Relaxed structures: C2/m Ni3Sn4(100) on I41/amd HfSiO4(101)

4 cells of Ni3Sn4(100) on 3 of HfSiO4(101), with [01-1] along [010]; the film is strained by +4.2% and −0.4% in the plane and −1.4% along its normal. The learned potential PET-MAD placed the film on the substrate, for up to three pairs of terminations. DFT then relaxed up to 6 Å on each side of the interface, with the rest of the substrate held and the rest of the film rigid, and the same atoms of each slab alone.

The interface (30 Hf, 24 Ni, 120 O, 30 Si and 32 Sn atoms), relaxed in r2SCAN+rVV10:
236
Lattice="-3.8999 5.2712 0 -8.737 -10.5424 0 0 0 46.08" pbc="T T F"
O -8.768 -8.944 6.699
O -11.118 -5.77 6.699
O -5.606 -5.77 6.699
O -7.156 -3.673 6.699
O -3.993 -0.499 6.699
O -5.543 1.599 6.699
Hf -9.748 -7.213 6.869
Hf -8.136 -1.941 6.869
Hf -2.623 -1.942 6.869
O -9.76 -3.145 7.158
O -4.248 -3.145 7.158
O -2.636 2.126 7.158
Si -12.359 -5.066 7.439
Si -6.846 -5.066 7.439
Si -5.234 0.205 7.439
O -8.188 -6.057 7.516
O -6.575 -0.786 7.516
O -1.063 -0.786 7.516
Si -9.682 -3.084 8.736
Si -4.17 -3.084 8.736
Si -2.558 2.187 8.736
O -9.96 -7.368 8.883
O -8.348 -2.097 8.883
O -2.836 -2.097 8.883
O -12.233 -4.971 9.118
O -6.721 -4.971 9.118
O -5.108 0.3 9.118
O -7.049 -7.775 9.546
O -9.5 -4.466 9.546
O -3.987 -4.466 9.546
O -5.436 -2.503 9.546
O -2.375 0.805 9.546
O -3.824 2.768 9.546
Hf -8.432 -6.237 9.834
Hf -6.819 -0.965 9.834
Hf -1.307 -0.966 9.834
Hf -11.247 -4.242 10.907
Hf -5.735 -4.241 10.907
Hf -4.123 1.03 10.907
O -8.776 -8.005 11.257
O -10.223 -6.051 11.257
O -7.164 -2.734 11.257
O -8.611 -0.78 11.257
O -3.099 -0.78 11.257
O -5.551 2.537 11.257
O -7.47 -5.527 11.52
O -5.858 -0.256 11.52
O -0.346 -0.256 11.52
Si -10.087 -7.463 12.03
O -9.779 -3.157 12.01
O -4.267 -3.157 12.01
Si -8.475 -2.192 12.03
Si -2.963 -2.192 12.03
O -2.654 2.115 12.01
Si -7.331 -5.424 13.133
Si -5.719 -0.153 13.133
Si -0.206 -0.153 13.133
O -11.539 -4.459 13.153
O -6.027 -4.459 13.153
O -4.415 0.812 13.153
O -9.948 -7.36 13.643
O -8.336 -2.089 13.643
O -2.823 -2.089 13.643
O -7.192 -6.83 13.93
O -8.635 -4.879 13.93
O -5.58 -1.559 13.93
O -7.023 0.392 13.93
O -1.51 0.392 13.93
O -3.967 3.712 13.93
Hf -10.087 -3.385 14.236
Hf -4.575 -3.385 14.236
Hf -2.963 1.886 14.236
Hf -8.944 -6.617 15.339
Hf -7.331 -1.346 15.339
Hf -1.819 -1.346 15.339
O -7.939 -8.443 15.645
O -10.396 -5.122 15.645
O -4.883 -5.122 15.645
O -6.327 -3.171 15.645
O -3.271 0.149 15.645
O -4.714 2.1 15.645
O -9.083 -2.642 15.931
O -3.571 -2.642 15.931
O -1.958 2.63 15.931
O -7.491 -5.542 16.422
Si -11.7 -4.578 16.442
Si -6.187 -4.578 16.442
O -5.879 -0.271 16.422
O -0.367 -0.271 16.422
Si -4.575 0.693 16.442
Si -10.556 -7.81 17.544
Si -8.944 -2.539 17.544
Si -3.431 -2.539 17.544
O -9.252 -6.845 17.564
O -7.639 -1.574 17.564
O -2.127 -1.574 17.564
O -11.56 -4.475 18.055
O -6.048 -4.475 18.055
O -4.436 0.797 18.055
O -6.348 -7.265 18.341
O -8.804 -3.945 18.341
O -3.292 -3.945 18.341
O -4.735 -1.994 18.341
O -1.68 1.326 18.341
O -3.123 3.277 18.341
Hf -7.8 -5.771 18.647
Hf -6.187 -0.499 18.647
Hf -0.675 -0.5 18.647
Hf -10.556 -3.731 19.75
Hf -5.044 -3.731 19.75
Hf -3.431 1.54 19.75
O -8.108 -7.508 20.056
O -9.551 -5.557 20.056
O -6.496 -2.237 20.056
O -7.939 -0.286 20.056
O -2.427 -0.286 20.056
O -4.883 3.034 20.056
O -12.307 -5.027 20.343
O -6.795 -5.027 20.343
O -5.183 0.244 20.343
O -9.104 -2.657 20.833
O -3.591 -2.657 20.833
O -1.979 2.614 20.833
Si -9.412 -6.964 20.853
Si -7.8 -1.692 20.853
Si -2.288 -1.692 20.853
Si -12.168 -4.925 21.956
Si -6.656 -4.925 21.956
O -10.864 -3.96 21.975
O -5.352 -3.96 21.975
Si -5.044 0.347 21.956
O -3.74 1.311 21.975
O -9.28 -6.862 22.467
O -7.66 -1.595 22.468
O -2.146 -1.587 22.465
O -6.523 -6.341 22.736
O -7.981 -4.391 22.729
O -4.904 -1.06 22.745
O -6.351 0.89 22.731
O -0.838 0.89 22.75
O -3.296 4.205 22.735
Hf -9.406 -2.88 23.082
Hf -3.894 -2.888 23.064
Hf -2.287 2.389 23.071
Hf -6.65 -0.85 24.148
Hf -8.296 -6.125 24.152
Hf -1.147 -0.849 24.152
O -4.201 -4.632 24.432
O -7.244 -7.919 24.512
O -5.617 -2.657 24.486
O -2.576 0.664 24.507
O -4.002 2.629 24.493
O -9.685 -4.586 24.552
O -10.018 -7.393 24.78
O -8.356 -2.165 24.79
O -2.882 -2.153 24.767
O -6.819 -5.024 25.128
O -12.271 -5.049 25.186
O -5.197 0.299 25.179
Si -5.479 -4.077 25.265
Si -10.995 -4.035 25.341
Si -3.864 1.237 25.312
Si -9.904 -7.35 26.414
Si -8.235 -2.053 26.416
Si -2.8 -2.021 26.391
O -1.45 -1.086 26.4
O -6.949 -1.034 26.429
O -8.579 -6.373 26.46
O -5.361 -4.092 26.854
O -3.809 1.317 26.932
O -10.976 -3.959 26.968
O -9.77 -8.82 27.08
O -5.654 -6.74 27.105
O -4.053 -1.335 27.095
O -6.478 1.829 27.141
O -11.18 -6.729 27.191
O -7.913 -3.439 27.188
Hf -12.601 -5.277 27.306
Hf -6.991 -5.29 27.252
Hf -5.463 0.045 27.307
Ni -2.818 1.956 28.585
Ni -7.27 -8.631 28.853
Ni -2.831 -3.398 29.023
Ni -7.234 -3.227 29.005
Sn -9.329 -7.415 29.708
Sn -5.032 -2.239 29.705
Sn -4.75 3.326 29.661
Sn -9.229 -2.088 29.84
Sn -2.877 0.231 30.548
Sn -11.375 -5.113 30.613
Sn -7.238 -5.106 30.631
Sn -6.908 0.059 30.629
Ni -2.691 2.779 31.232
Ni -2.946 -2.417 31.296
Ni -7.341 -7.819 31.404
Ni -7.086 -2.495 31.424
Ni -9.329 -6.216 32.054
Ni -5.214 -6.173 32.107
Ni -0.813 -0.977 32.098
Ni -4.946 -0.935 32.09
Sn -9.46 -8.934 32.536
Sn -4.81 1.656 32.524
Sn -9.189 -3.64 32.589
Sn -5.028 -3.614 32.569
Sn -11.378 -6.583 33.693
Sn -7.273 -6.574 33.725
Sn -7.017 -1.286 33.731
Sn -2.879 -1.299 33.715
Ni -9.302 -5.171 34.549
Ni -5.168 -5.171 34.549
Ni -4.933 0.101 34.549
Ni -0.799 0.101 34.549
Sn -11.345 -3.794 35.401
Sn -7.21 -3.794 35.401
Sn -6.976 1.477 35.401
Sn -2.842 1.477 35.401
Sn -9.412 -6.67 36.582
Sn -9.178 -1.399 36.582
Sn -5.044 -1.399 36.582
Sn -4.809 3.872 36.582
Ni -9.5 -9.336 36.988
Ni -9.266 -4.065 36.988
Ni -5.132 -4.065 36.988
Ni -4.897 1.206 36.988
Ni -7.379 -7.787 37.727
Ni -7.145 -2.516 37.727
Ni -3.011 -2.516 37.727
Ni -2.776 2.755 37.727
Sn -11.391 -5.181 38.477
Sn -7.257 -5.181 38.477
Sn -7.022 0.09 38.477
Sn -2.888 0.09 38.477
Sn -9.47 -8.234 39.401
Sn -9.235 -2.963 39.401
Sn -5.101 -2.963 39.401
Sn -4.867 2.309 39.401

The strained slab of C2/m Ni3Sn4(100) alone (24 Ni and 32 Sn atoms), relaxed in r2SCAN+rVV10:
56
Lattice="-3.8999 5.2712 0 -8.737 -10.5424 0 0 0 24" pbc="T T F"
Ni -7.326 -8.554 6.836
Ni -7.095 -3.279 6.835
Ni -2.965 -3.281 6.834
Ni -2.73 1.997 6.836
Sn -9.393 -7.31 7.399
Sn -9.16 -2.032 7.4
Sn -5.027 -2.032 7.4
Sn -4.798 3.238 7.4
Sn -11.392 -5.137 8.427
Sn -7.259 -5.134 8.428
Sn -7.024 0.138 8.429
Sn -2.89 0.14 8.427
Ni -7.343 -7.738 9.184
Ni -7.109 -2.466 9.185
Ni -2.975 -2.466 9.184
Ni -2.74 2.805 9.186
Ni -9.363 -6.214 9.793
Ni -5.23 -6.213 9.795
Ni -4.995 -0.941 9.794
Ni -0.862 -0.942 9.794
Sn -9.449 -8.895 10.312
Sn -9.216 -3.624 10.311
Sn -5.082 -3.623 10.312
Sn -4.847 1.648 10.312
Sn -11.415 -6.546 11.497
Sn -7.281 -6.546 11.497
Sn -7.047 -1.275 11.497
Sn -2.913 -1.274 11.497
Ni -9.33 -5.153 12.299
Ni -5.196 -5.153 12.299
Ni -4.961 0.119 12.299
Ni -0.827 0.118 12.299
Sn -11.372 -3.776 13.152
Sn -7.238 -3.776 13.152
Sn -7.004 1.495 13.152
Sn -2.87 1.495 13.152
Sn -9.44 -6.653 14.332
Sn -9.206 -1.381 14.332
Sn -5.072 -1.381 14.332
Sn -4.837 3.89 14.332
Ni -9.528 -9.318 14.738
Ni -9.294 -4.047 14.738
Ni -5.16 -4.047 14.738
Ni -4.925 1.224 14.738
Ni -7.407 -7.769 15.477
Ni -7.173 -2.498 15.477
Ni -3.038 -2.498 15.477
Ni -2.804 2.773 15.477
Sn -11.419 -5.163 16.227
Sn -7.285 -5.163 16.227
Sn -7.05 0.108 16.227
Sn -2.916 0.108 16.227
Sn -9.497 -8.216 17.151
Sn -9.263 -2.945 17.151
Sn -5.129 -2.945 17.151
Sn -4.895 2.326 17.151

The interface (30 Hf, 24 Ni, 120 O, 30 Si and 32 Sn atoms), relaxed in r2SCAN+rVV10:
236
Lattice="-3.8999 5.2712 0 -8.737 -10.5424 0 0 0 46.08" pbc="T T F"
O -8.768 -8.944 6.746
O -11.118 -5.77 6.745
O -5.606 -5.77 6.745
O -7.156 -3.673 6.746
O -3.993 -0.499 6.745
O -5.543 1.599 6.746
Hf -9.748 -7.213 6.916
Hf -8.136 -1.941 6.916
Hf -2.623 -1.942 6.916
O -9.76 -3.145 7.205
O -4.248 -3.145 7.205
O -2.636 2.126 7.205
Si -12.359 -5.066 7.486
Si -6.846 -5.066 7.486
Si -5.234 0.205 7.486
O -8.188 -6.057 7.563
O -6.575 -0.786 7.563
O -1.063 -0.786 7.563
Si -9.682 -3.084 8.783
Si -4.17 -3.084 8.783
Si -2.558 2.187 8.783
O -9.96 -7.368 8.929
O -8.348 -2.097 8.929
O -2.836 -2.097 8.929
O -12.233 -4.971 9.165
O -6.721 -4.971 9.165
O -5.108 0.3 9.165
O -7.049 -7.775 9.593
O -9.5 -4.466 9.593
O -3.987 -4.466 9.593
O -5.436 -2.503 9.593
O -2.375 0.805 9.593
O -3.824 2.768 9.593
Hf -8.432 -6.237 9.881
Hf -6.819 -0.965 9.881
Hf -1.307 -0.966 9.881
Hf -11.247 -4.242 10.954
Hf -5.735 -4.241 10.954
Hf -4.123 1.03 10.954
O -8.776 -8.005 11.303
O -10.223 -6.051 11.304
O -7.164 -2.734 11.303
O -8.611 -0.78 11.304
O -3.099 -0.78 11.304
O -5.551 2.537 11.303
O -7.47 -5.527 11.567
O -5.858 -0.256 11.567
O -0.346 -0.256 11.567
Si -10.087 -7.463 12.077
O -9.779 -3.157 12.057
O -4.267 -3.157 12.057
Si -8.475 -2.192 12.077
Si -2.963 -2.192 12.077
O -2.654 2.115 12.057
Si -7.331 -5.424 13.18
O -11.539 -4.459 13.199
O -6.027 -4.459 13.199
Si -5.719 -0.153 13.18
Si -0.206 -0.153 13.18
O -4.415 0.812 13.199
O -9.948 -7.36 13.69
O -8.336 -2.089 13.69
O -2.823 -2.089 13.69
O -7.192 -6.83 13.977
O -8.635 -4.879 13.977
O -5.58 -1.559 13.977
O -7.023 0.392 13.977
O -1.51 0.392 13.977
O -3.967 3.712 13.977
Hf -10.087 -3.385 14.283
Hf -4.575 -3.385 14.283
Hf -2.963 1.886 14.283
Hf -8.944 -6.617 15.386
Hf -7.331 -1.346 15.386
Hf -1.819 -1.346 15.386
O -7.939 -8.443 15.692
O -10.396 -5.122 15.692
O -4.883 -5.122 15.692
O -6.327 -3.171 15.692
O -3.271 0.149 15.692
O -4.714 2.1 15.692
O -9.083 -2.642 15.978
O -3.571 -2.642 15.978
O -1.958 2.63 15.978
O -7.491 -5.542 16.469
Si -11.7 -4.578 16.488
Si -6.187 -4.578 16.488
O -5.879 -0.271 16.469
O -0.367 -0.271 16.469
Si -4.575 0.693 16.488
Si -10.556 -7.81 17.591
O -9.252 -6.845 17.611
Si -8.944 -2.539 17.591
Si -3.431 -2.539 17.591
O -7.639 -1.574 17.611
O -2.127 -1.574 17.611
O -11.56 -4.475 18.101
O -6.048 -4.475 18.101
O -4.436 0.797 18.101
O -6.348 -7.265 18.388
O -8.804 -3.945 18.388
O -3.292 -3.945 18.388
O -4.735 -1.994 18.388
O -1.68 1.326 18.388
O -3.123 3.277 18.388
Hf -7.8 -5.771 18.694
Hf -6.187 -0.499 18.694
Hf -0.675 -0.5 18.694
Hf -10.556 -3.731 19.797
Hf -5.044 -3.731 19.797
Hf -3.431 1.54 19.797
O -8.108 -7.508 20.103
O -9.551 -5.557 20.103
O -6.496 -2.237 20.103
O -7.939 -0.286 20.103
O -2.427 -0.286 20.103
O -4.883 3.034 20.103
O -12.307 -5.027 20.39
O -6.795 -5.027 20.39
O -5.183 0.244 20.39
Si -9.412 -6.964 20.9
O -9.104 -2.657 20.88
O -3.591 -2.657 20.88
Si -7.8 -1.692 20.9
Si -2.288 -1.692 20.9
O -1.979 2.614 20.88
Si -12.168 -4.925 22.003
Si -6.656 -4.925 22.003
O -10.864 -3.96 22.022
O -5.352 -3.96 22.022
Si -5.044 0.347 22.003
O -3.74 1.311 22.022
O -9.266 -6.865 22.514
O -7.66 -1.588 22.514
O -2.163 -1.591 22.516
O -6.511 -6.336 22.79
O -7.951 -4.378 22.79
O -4.92 -1.066 22.789
O -6.354 0.893 22.789
O -0.862 0.879 22.774
O -3.297 4.202 22.768
Hf -9.403 -2.899 23.11
Hf -3.899 -2.88 23.123
Hf -2.286 2.403 23.123
Hf -8.238 -6.142 24.203
Hf -6.663 -0.855 24.194
Hf -1.187 -0.823 24.196
O -7.201 -7.953 24.54
O -9.682 -4.652 24.476
O -4.054 2.644 24.516
O -4.177 -4.604 24.554
O -5.633 -2.654 24.562
O -2.598 0.708 24.603
O -9.928 -7.479 24.824
O -8.386 -2.157 24.828
O -2.957 -2.041 24.842
O -12.298 -5.055 25.143
O -5.217 0.268 25.23
O -6.774 -5.032 25.257
Si -10.966 -4.112 25.307
Si -5.475 -4.058 25.362
Si -3.928 1.267 25.355
Si -8.293 -2.082 26.449
Si -9.795 -7.404 26.452
O -8.524 -6.365 26.479
Si -2.829 -1.937 26.473
O -6.983 -1.099 26.512
O -1.445 -1.064 26.487
O -10.822 -4.157 26.895
O -5.377 -3.991 26.985
O -3.947 1.413 26.974
O -11.134 -6.871 27.126
O -6.615 1.869 27.143
O -9.454 -8.773 27.246
O -5.656 -6.735 27.219
O -8.027 -3.497 27.193
Hf -12.424 -5.409 27.293
O -4.053 -1.239 27.281
Hf -7.029 -5.344 27.43
Hf -5.606 0.095 27.381
Sn -4.335 -3.574 28.953
Sn -3.824 2.008 29.131
Sn -8.582 -3.395 29.308
Sn -8.742 -8.498 29.372
Ni -4.145 -0.73 29.561
Ni -8.545 -5.933 29.832
Ni -8.311 -0.757 29.783
Ni -3.996 4.688 29.854
Ni -6.107 0.766 30.148
Ni -6.439 -4.482 30.29
Ni -10.619 -4.398 30.508
Ni -2.048 0.855 30.509
Sn -6.214 -1.858 30.619
Sn -2.173 -1.849 30.663
Sn -10.694 -6.958 30.909
Sn -6.516 -6.998 30.883
Sn -4.304 -4.736 32.022
Sn -4.14 0.483 31.998
Sn -8.755 -9.981 32.222
Sn -8.472 -4.707 32.17
Ni -6.357 -3.315 32.777
Ni -6.157 1.915 32.754
Ni -10.532 -3.29 32.88
Ni -2.067 1.974 32.871
Sn -4.295 -1.925 33.639
Sn -8.687 -7.185 33.694
Sn -8.411 -1.895 33.661
Sn -4.111 3.317 33.673
Sn -10.635 -4.869 34.836
Sn -6.501 -4.869 34.836
Sn -6.267 0.402 34.836
Sn -2.132 0.402 34.836
Ni -10.733 -7.49 35.337
Ni -6.599 -7.49 35.337
Ni -6.364 -2.219 35.337
Ni -2.23 -2.219 35.337
Ni -8.614 -6.002 36.083
Ni -8.38 -0.731 36.083
Ni -4.245 -0.731 36.083
Ni -4.011 4.54 36.083
Sn -8.717 -8.608 36.617
Sn -8.482 -3.337 36.617
Sn -4.348 -3.337 36.617
Sn -4.114 1.934 36.617
Sn -10.691 -6.401 37.827
Sn -6.556 -6.401 37.827
Sn -6.322 -1.13 37.827
Sn -2.188 -1.13 37.827
Ni -8.851 -10.201 38.464
Ni -8.616 -4.93 38.464
Ni -4.482 -4.93 38.464
Ni -4.248 0.341 38.464
Sn -10.686 -3.733 39.339
Sn -6.552 -3.733 39.339
Sn -6.317 1.538 39.339
Sn -2.183 1.538 39.339

The strained slab of C2/m Ni3Sn4(100) alone (24 Ni and 32 Sn atoms), relaxed in r2SCAN+rVV10:
56
Lattice="-3.8999 5.2712 0 -8.737 -10.5424 0 0 0 24" pbc="T T F"
Sn -8.664 -8.753 6.948
Sn -8.43 -3.484 6.947
Sn -4.295 -3.481 6.948
Sn -4.061 1.788 6.947
Ni -8.562 -5.993 7.646
Ni -8.328 -0.718 7.646
Ni -4.194 -0.722 7.646
Ni -3.959 4.552 7.646
Ni -10.552 -4.478 8.271
Ni -6.418 -4.477 8.271
Ni -6.184 0.794 8.271
Ni -2.05 0.794 8.271
Sn -10.654 -7.123 8.519
Sn -6.518 -7.122 8.518
Sn -6.285 -1.851 8.519
Sn -2.149 -1.851 8.519
Sn -8.709 -9.998 9.901
Sn -8.474 -4.727 9.9
Sn -4.34 -4.726 9.901
Sn -4.106 0.544 9.9
Ni -10.526 -3.319 10.64
Ni -6.392 -3.319 10.64
Ni -6.157 1.952 10.64
Ni -2.023 1.952 10.64
Sn -8.675 -7.194 11.459
Sn -8.441 -1.923 11.459
Sn -4.307 -1.923 11.459
Sn -4.072 3.348 11.459
Sn -10.633 -4.878 12.634
Sn -6.499 -4.878 12.634
Sn -6.265 0.393 12.634
Sn -2.131 0.393 12.634
Ni -10.731 -7.499 13.135
Ni -6.597 -7.499 13.135
Ni -6.363 -2.228 13.135
Ni -2.228 -2.228 13.135
Ni -8.612 -6.011 13.882
Ni -8.378 -0.74 13.882
Ni -4.244 -0.74 13.882
Ni -4.009 4.532 13.882
Sn -8.715 -8.617 14.415
Sn -8.481 -3.346 14.415
Sn -4.346 -3.346 14.415
Sn -4.112 1.925 14.415
Sn -10.689 -6.41 15.625
Sn -6.555 -6.41 15.625
Sn -6.32 -1.138 15.625
Sn -2.186 -1.138 15.625
Ni -8.849 -10.21 16.262
Ni -8.614 -4.938 16.262
Ni -4.48 -4.938 16.262
Ni -4.246 0.333 16.262
Sn -10.684 -3.742 17.137
Sn -6.55 -3.742 17.137
Sn -6.316 1.529 17.137
Sn -2.182 1.529 17.137

The interface (30 Hf, 24 Ni, 120 O, 30 Si and 32 Sn atoms), relaxed in r2SCAN+rVV10:
236
Lattice="-3.8999 5.2712 0 -8.737 -10.5424 0 0 0 46.08" pbc="T T F"
O -8.768 -8.944 6.668
O -11.118 -5.77 6.668
O -5.606 -5.77 6.668
O -7.156 -3.673 6.668
O -3.993 -0.499 6.668
O -5.543 1.599 6.668
Hf -9.748 -7.213 6.838
Hf -8.136 -1.941 6.838
Hf -2.623 -1.942 6.838
O -9.76 -3.145 7.127
O -4.248 -3.145 7.127
O -2.636 2.126 7.127
Si -12.359 -5.066 7.408
Si -6.846 -5.066 7.408
Si -5.234 0.205 7.408
O -8.188 -6.057 7.485
O -6.575 -0.786 7.485
O -1.063 -0.786 7.485
Si -9.682 -3.084 8.705
Si -4.17 -3.084 8.705
Si -2.558 2.187 8.705
O -9.96 -7.368 8.852
O -8.348 -2.097 8.852
O -2.836 -2.097 8.852
O -12.233 -4.971 9.087
O -6.721 -4.971 9.087
O -5.108 0.3 9.087
O -7.049 -7.775 9.516
O -9.5 -4.466 9.516
O -3.987 -4.466 9.516
O -5.436 -2.503 9.516
O -2.375 0.805 9.516
O -3.824 2.768 9.516
Hf -8.432 -6.237 9.803
Hf -6.819 -0.965 9.803
Hf -1.307 -0.966 9.803
Hf -11.247 -4.242 10.877
Hf -5.735 -4.241 10.877
Hf -4.123 1.03 10.877
O -8.776 -8.005 11.226
O -10.223 -6.051 11.226
O -7.164 -2.734 11.226
O -8.611 -0.78 11.226
O -3.099 -0.78 11.226
O -5.551 2.537 11.226
O -7.47 -5.527 11.489
O -5.858 -0.256 11.489
O -0.346 -0.256 11.489
Si -10.087 -7.463 11.999
O -9.779 -3.157 11.98
O -4.267 -3.157 11.98
Si -8.475 -2.192 11.999
Si -2.963 -2.192 11.999
O -2.654 2.115 11.98
Si -7.331 -5.424 13.102
O -11.539 -4.459 13.122
O -6.027 -4.459 13.122
Si -5.719 -0.153 13.102
Si -0.206 -0.153 13.102
O -4.415 0.812 13.122
O -9.948 -7.36 13.612
O -8.336 -2.089 13.612
O -2.823 -2.089 13.612
O -7.192 -6.83 13.899
O -8.635 -4.879 13.899
O -5.58 -1.559 13.899
O -7.023 0.392 13.899
O -1.51 0.392 13.899
O -3.967 3.712 13.899
Hf -10.087 -3.385 14.205
Hf -4.575 -3.385 14.205
Hf -2.963 1.886 14.205
Hf -8.944 -6.617 15.308
Hf -7.331 -1.346 15.308
Hf -1.819 -1.346 15.308
O -7.939 -8.443 15.614
O -10.396 -5.122 15.614
O -4.883 -5.122 15.614
O -6.327 -3.171 15.614
O -3.271 0.149 15.614
O -4.714 2.1 15.614
O -9.083 -2.642 15.9
O -3.571 -2.642 15.9
O -1.958 2.63 15.9
O -7.491 -5.542 16.391
Si -11.7 -4.578 16.411
Si -6.187 -4.578 16.411
O -5.879 -0.271 16.391
O -0.367 -0.271 16.391
Si -4.575 0.693 16.411
Si -10.556 -7.81 17.513
O -9.252 -6.845 17.533
Si -8.944 -2.539 17.513
Si -3.431 -2.539 17.513
O -7.639 -1.574 17.533
O -2.127 -1.574 17.533
O -11.56 -4.475 18.024
O -6.048 -4.475 18.024
O -4.436 0.797 18.024
O -6.348 -7.265 18.31
O -8.804 -3.945 18.31
O -3.292 -3.945 18.31
O -4.735 -1.994 18.31
O -1.68 1.326 18.31
O -3.123 3.277 18.31
Hf -7.8 -5.771 18.616
Hf -6.187 -0.499 18.616
Hf -0.675 -0.5 18.616
Hf -10.556 -3.731 19.719
Hf -5.044 -3.731 19.719
Hf -3.431 1.54 19.719
O -8.108 -7.508 20.025
O -9.551 -5.557 20.025
O -6.496 -2.237 20.025
O -7.939 -0.286 20.025
O -2.427 -0.286 20.025
O -4.883 3.034 20.025
O -12.307 -5.027 20.312
O -6.795 -5.027 20.312
O -5.183 0.244 20.312
Si -9.412 -6.964 20.822
O -9.104 -2.657 20.802
O -3.591 -2.657 20.802
Si -7.8 -1.692 20.822
Si -2.288 -1.692 20.822
O -1.979 2.614 20.802
Si -12.168 -4.925 21.925
Si -6.656 -4.925 21.925
O -10.864 -3.96 21.944
O -5.352 -3.96 21.944
Si -5.044 0.347 21.925
O -3.74 1.311 21.944
O -9.273 -6.866 22.434
O -7.669 -1.587 22.445
O -2.15 -1.592 22.434
O -6.526 -6.345 22.71
O -7.968 -4.383 22.704
O -4.907 -1.059 22.705
O -6.356 0.889 22.71
O -0.852 0.88 22.696
O -3.294 4.202 22.699
Hf -3.906 -2.878 23.023
Hf -2.276 2.391 23.038
Hf -9.398 -2.888 23.064
Hf -8.275 -6.164 24.123
Hf -6.667 -0.831 24.129
Hf -1.155 -0.849 24.107
O -5.667 -2.649 24.387
O -4.019 2.622 24.444
O -7.201 -7.944 24.516
O -9.675 -4.63 24.474
O -4.203 -4.597 24.453
O -2.569 0.666 24.461
O -9.935 -7.465 24.747
O -2.924 -2.133 24.74
O -8.404 -2.086 24.811
O -12.298 -5.044 25.104
O -6.824 -5.025 25.11
O -5.169 0.25 25.148
Si -5.516 -4.029 25.219
Si -3.867 1.226 25.248
Si -10.975 -4.101 25.291
Si -9.85 -7.392 26.394
Si -2.816 -2.071 26.363
Si -8.291 -1.976 26.447
O -1.494 -1.102 26.396
O -8.567 -6.356 26.467
O -6.941 -1.048 26.497
O -5.504 -3.876 26.801
O -10.895 -4.105 26.91
O -3.784 1.32 26.864
O -11.209 -6.789 26.994
O -9.629 -8.805 27.135
O -4.077 -1.41 27.136
O -6.492 1.818 27.133
O -5.622 -6.516 27.209
Hf -7.136 -5.06 27.211
O -8.164 -3.39 27.196
Hf -5.49 0.139 27.321
Hf -3.888 5.198 27.251
Sn -3.183 2.092 28.928
Sn -10.511 -4.311 29.182
Sn -4.231 -2.059 29.258
Sn -5.39 -6.067 29.432
Ni -4.918 0.357 29.945
Ni -3.698 4.507 29.856
Ni -6.071 -3.677 30.008
Ni -7.354 -7.444 30.173
Sn -9.43 -9.019 30.59
Sn -5.623 2.797 30.583
Sn -8.141 -5.082 30.689
Sn -6.803 -1.223 30.663
Sn -10.949 -6.516 31.858
Sn -3.357 0.055 31.878
Sn -4.57 -3.913 31.975
Sn -9.723 -2.563 32.049
Ni -7.166 -3.237 32.318
Ni -0.865 -0.604 32.277
Ni -5.951 0.709 32.288
Ni -8.449 -7.167 32.372
Ni -1.723 1.756 33.142
Ni -9.259 -4.83 33.157
Ni -2.887 -2.21 33.152
Ni -7.987 -0.901 33.183
Sn -7.957 -9.467 33.635
Sn -5.473 -1.52 33.649
Sn -4.283 2.419 33.627
Sn -6.727 -5.46 33.674
Sn -9.529 -6.906 34.82
Sn -8.319 -2.953 34.82
Sn -2.001 -0.317 34.82
Sn -7.11 1.001 34.82
Ni -5.155 -5.857 35.612
Ni -10.264 -4.54 35.612
Ni -3.946 -1.904 35.612
Ni -2.736 2.049 35.612
Sn -7.092 -7.45 36.402
Sn -5.883 -3.496 36.402
Sn -4.673 0.457 36.402
Sn -3.464 4.41 36.402
Sn -8.859 -4.85 37.76
Sn -2.541 -2.214 37.76
Sn -7.65 -0.896 37.76
Sn -1.332 1.739 37.76
Ni -6.29 -5.55 38
Ni -11.399 -4.232 38
Ni -5.081 -1.597 38
Ni -3.872 2.357 38
Ni -8.363 -7.148 38.637
Ni -7.154 -3.194 38.637
Ni -0.835 -0.559 38.637
Ni -5.944 0.759 38.637
Sn -11.023 -6.423 39.414
Sn -4.704 -3.787 39.414
Sn -9.813 -2.469 39.414
Sn -3.495 0.166 39.414

The strained slab of C2/m Ni3Sn4(100) alone (24 Ni and 32 Sn atoms), relaxed in r2SCAN+rVV10:
56
Lattice="-3.8999 5.2712 0 -8.737 -10.5424 0 0 0 24" pbc="T T F"
Sn -5.542 -5.909 6.875
Sn -10.651 -4.591 6.875
Sn -4.332 -1.955 6.875
Sn -3.123 1.998 6.876
Ni -7.302 -7.534 7.752
Ni -6.093 -3.58 7.752
Ni -4.883 0.373 7.752
Ni -3.674 4.326 7.752
Sn -9.366 -9.075 8.378
Sn -8.157 -5.121 8.378
Sn -6.948 -1.167 8.378
Sn -5.738 2.786 8.378
Sn -10.874 -6.538 9.634
Sn -4.556 -3.903 9.633
Sn -9.665 -2.585 9.633
Sn -3.347 0.051 9.634
Ni -8.37 -7.208 10.06
Ni -7.161 -3.254 10.06
Ni -0.843 -0.619 10.06
Ni -5.952 0.699 10.06
Ni -9.18 -4.852 10.901
Ni -2.861 -2.217 10.901
Ni -7.971 -0.899 10.901
Ni -1.652 1.737 10.901
Sn -7.879 -9.46 11.359
Sn -6.67 -5.507 11.359
Sn -5.46 -1.553 11.359
Sn -4.251 2.4 11.359
Sn -9.493 -6.919 12.546
Sn -8.284 -2.965 12.546
Sn -1.965 -0.33 12.546
Sn -7.074 0.988 12.546
Ni -5.119 -5.87 13.338
Ni -10.228 -4.552 13.338
Ni -3.91 -1.917 13.338
Ni -2.701 2.037 13.338
Sn -7.056 -7.462 14.129
Sn -5.847 -3.509 14.129
Sn -4.638 0.444 14.129
Sn -3.428 4.398 14.129
Sn -8.824 -4.862 15.486
Sn -2.505 -2.227 15.486
Sn -7.614 -0.909 15.486
Sn -1.296 1.727 15.486
Ni -6.254 -5.562 15.727
Ni -11.364 -4.245 15.727
Ni -5.045 -1.609 15.727
Ni -3.836 2.344 15.727
Ni -8.327 -7.16 16.363
Ni -7.118 -3.207 16.363
Ni -0.799 -0.571 16.363
Ni -5.909 0.746 16.363
Sn -10.987 -6.435 17.14
Sn -4.668 -3.8 17.14
Sn -9.778 -2.482 17.14
Sn -3.459 0.154 17.14
